Relaxed crystal structures

PtIrO2 (R-3m), relaxed in r2SCAN:
{"group": "R-3m", "cell": {"a": 3.083, "c": 18.074}, "sites": [["Pt", "3a", 0, 0, 0], ["Ir", "3b", 0, 0, 0.5], ["O", "6c", 0, 0, 0.1114]]}

ScMgIr2 (Fm-3m), relaxed in r2SCAN:
{"group": "Fm-3m", "cell": {"a": 6.304}, "sites": [["Ir", "8c", 0.25, 0.25, 0.25], ["Mg", "4b", 0.5, 0.5, 0.5], ["Sc", "4a", 0, 0, 0]]}

MgHfIr2 (Fm-3m), relaxed in r2SCAN:
{"group": "Fm-3m", "cell": {"a": 6.347}, "sites": [["Ir", "8c", 0.25, 0.25, 0.25], ["Mg", "4b", 0.5, 0.5, 0.5], ["Hf", "4a", 0, 0, 0]]}

LuSc3Ir4 (Im-3m), relaxed in r2SCAN:
{"group": "Im-3m", "cell": {"a": 6.49}, "sites": [["Lu", "2a", 0, 0, 0], ["Sc", "6b", 0, 0.5, 0.5], ["Ir", "8c", 0.25, 0.25, 0.25]]}

Lu3Sc4MgIr8 (Pm-3m), relaxed in r2SCAN:
{"group": "Pm-3m", "cell": {"a": 6.488}, "sites": [["Mg", "1a", 0, 0, 0], ["Lu", "3c", 0, 0.5, 0.5], ["Sc", "1b", 0.5, 0.5, 0.5], ["Sc", "3d", 0.5, 0, 0], ["Ir", "8g", 0.2467, 0.2467, 0.2467]]}

Lu2Sc6MgIr9 (R-3), relaxed in r2SCAN:
{"group": "R-3", "cell": {"a": 7.902, "c": 16.768}, "sites": [["Mg", "3a", 0, 0, 0], ["Lu", "6c", 0, 0, 0.3328], ["Sc", "18f", 0.3286, -0.0004, 0.1106], ["Ir", "3b", 0, 0, 0.5], ["Ir", "6c", 0, 0, 0.1652], ["Ir", "18f", 0.3305, 0.0002, 0.9426]]}

ScMg4Hf3Ir8 (Pm-3m), relaxed in r2SCAN:
{"group": "Pm-3m", "cell": {"a": 6.336}, "sites": [["Sc", "1a", 0, 0, 0], ["Hf", "3c", 0, 0.5, 0.5], ["Mg", "1b", 0.5, 0.5, 0.5], ["Mg", "3d", 0.5, 0, 0], ["Ir", "8g", 0.2503, 0.2503, 0.2503]]}

Lu4Sc4OsIr7 (P-43m), relaxed in PBEsol:
{"group": "P-43m", "cell": {"a": 6.498}, "sites": [["Os", "1a", 0, 0, 0], ["Ir", "1b", 0.5, 0.5, 0.5], ["Ir", "3c", 0, 0.5, 0.5], ["Ir", "3d", 0.5, 0, 0], ["Lu", "4e", 0.2498, 0.2498, 0.2498], ["Sc", "4e", 0.752, 0.752, 0.752]]}

CaLu3Sc4Ir8 (Pm-3m), relaxed in r2SCAN:
{"group": "Pm-3m", "cell": {"a": 6.554}, "sites": [["Ca", "1a", 0, 0, 0], ["Lu", "3c", 0, 0.5, 0.5], ["Sc", "1b", 0.5, 0.5, 0.5], ["Sc", "3d", 0.5, 0, 0], ["Ir", "8g", 0.2528, 0.2528, 0.2528]]}

Lu3Sc4MgIr8 (P4/mmm), relaxed in r2SCAN:
{"group": "P4/mmm", "cell": {"a": 6.479, "c": 6.499}, "sites": [["Mg", "1a", 0, 0, 0], ["Sc", "1b", 0, 0, 0.5], ["Sc", "1c", 0.5, 0.5, 0], ["Sc", "2f", 0, 0.5, 0], ["Lu", "1d", 0.5, 0.5, 0.5], ["Lu", "2e", 0, 0.5, 0.5], ["Ir", "8r", 0.2469, 0.2469, 0.2409]]}

Lu3Sc4MgIr8 (Pmmm), relaxed in r2SCAN:
{"group": "Pmmm", "cell": {"a": 6.497, "b": 6.483, "c": 6.481}, "sites": [["Mg", "1b", 0.5, 0, 0], ["Sc", "1a", 0, 0, 0], ["Sc", "1e", 0, 0.5, 0], ["Sc", "1f", 0.5, 0.5, 0], ["Sc", "1c", 0, 0, 0.5], ["Lu", "1d", 0.5, 0, 0.5], ["Lu", "1g", 0, 0.5, 0.5], ["Lu", "1h", 0.5, 0.5, 0.5], ["Ir", "8A", 0.2473, 0.2471, 0.241]]}
